Relaxed structures from a DFT study of gaseous WMe4; name: tetramethyltungsten

They can include metastable forms and fragments. An ion may have rearranged or come apart. Learned potentials proposed many of the starting structures.

The neutral form of WMe4 (4 C, 12 H and 1 W atoms, triplet), relaxed in ωB97X-D3(BJ):
17
pbc="F F F"
W 0 0 0
C -1.722 -1.2 0.113
H -1.619 -1.979 0.893
H -1.919 -1.714 -0.848
H -2.618 -0.597 0.359
C 0.32 0.943 1.851
H -0.539 1.582 2.132
H 1.221 1.587 1.825
H 0.464 0.201 2.661
C 1.661 -1.199 -0.47
H 1.826 -1.978 0.3
H 1.524 -1.713 -1.441
H 2.587 -0.596 -0.539
C -0.26 1.457 -1.494
H 0.631 2.109 -1.578
H -0.428 0.992 -2.485
H -1.13 2.106 -1.277

The cation of WMe4 (4 C, 12 H and 1 W atoms, charge +1, doublet), relaxed in ωB97X-D3(BJ):
17
pbc="F F F"
W 0 0 0
C -1.659 -1.184 0.125
H -1.573 -1.989 0.876
H -1.7 -1.652 -0.882
H -2.594 -0.619 0.281
C 0.201 0.932 1.805
H -0.637 1.608 2.05
H 1.114 1.55 1.66
H 0.384 0.238 2.644
C 1.656 -1.116 -0.427
H 1.697 -1.828 0.426
H 1.566 -1.701 -1.359
H 2.594 -0.533 -0.435
C -0.198 1.368 -1.503
H 0.643 2.08 -1.567
H -0.386 0.914 -2.492
H -1.108 1.931 -1.201

The anion of WMe4 (4 C, 12 H and 1 W atoms, charge -1, doublet), relaxed in ωB97X-D3(BJ):
17
pbc="F F F"
W 0 0.001 0
C -1.594 -1.353 -0.453
H -1.605 -2.322 0.08
H -1.322 -1.568 -1.522
H -2.623 -0.947 -0.456
C 0.778 1.193 1.597
H 0.158 2.04 1.948
H 1.659 1.632 1.055
H 1.174 0.663 2.484
C 1.552 -1.472 0.027
H 1.27 -1.985 0.987
H 1.537 -2.241 -0.768
H 2.593 -1.115 0.144
C -0.736 1.632 -1.171
H -0.09 2.527 -1.262
H -1.146 1.398 -2.172
H -1.605 1.918 -0.518
